Relaxed crystal structures

Ag3HgI3 (C2/m), relaxed in r2SCAN+rVV10:
{"group": "C2/m", "cell": {"a": 7.812, "b": 13.35, "c": 9.697, "beta": 104.82}, "sites": [["Ag", "4i", 0.2444, 0, 0.1154], ["Ag", "8j", 0.1911, 0.3337, 0.0731], ["Hg", "4i", 0.2931, 0, 0.4997], ["I", "4i", 0.0915, 0, 0.8064], ["I", "8j", 0.0744, 0.3218, 0.7679]]}

Ag3HgBr3 (C2/m), relaxed in r2SCAN+rVV10:
{"group": "C2/m", "cell": {"a": 8.504, "b": 10.788, "c": 8.661, "beta": 108.63}, "sites": [["Ag", "4i", 0.1982, 0, 0.2191], ["Ag", "8j", 0.1634, 0.282, 0.109], ["Hg", "4i", 0.1924, 0, 0.5293], ["Br", "4i", 0.1637, 0, 0.8987], ["Br", "8j", 0.041, 0.3166, 0.7263]]}

Ag3CdI3 (C2/m), relaxed in r2SCAN+rVV10:
{"group": "C2/m", "cell": {"a": 7.741, "b": 13.322, "c": 9.935, "beta": 105.17}, "sites": [["Ag", "4i", 0.2367, 0, 0.102], ["Ag", "8j", 0.1928, 0.3337, 0.0728], ["Cd", "4i", 0.2981, 0, 0.5014], ["I", "4i", 0.0875, 0, 0.8014], ["I", "8j", 0.0756, 0.3243, 0.7729]]}

Cu3HgI3 (C2/m), relaxed in r2SCAN+rVV10:
{"group": "C2/m", "cell": {"a": 7.122, "b": 12.246, "c": 9.988, "beta": 103.15}, "sites": [["Cu", "4i", 0.2229, 0, 0.0826], ["Cu", "8j", 0.1899, 0.3322, 0.0639], ["Hg", "4i", 0.273, 0, 0.4994], ["I", "4i", 0.0984, 0, 0.8182], ["I", "8j", 0.0896, 0.3288, 0.7979]]}

HgAu3I3 (C2/m), relaxed in r2SCAN+rVV10:
{"group": "C2/m", "cell": {"a": 8.254, "b": 10.863, "c": 9.844, "beta": 93.1}, "sites": [["Au", "4i", 0.4865, 0, 0.352], ["Au", "8j", 0.1521, 0.343, -0.0777], ["Hg", "4i", 0.1856, 0, 0.4978], ["I", "4i", 0.2076, 0, 0.9097], ["I", "8j", 0.0064, 0.2582, 0.6995]]}
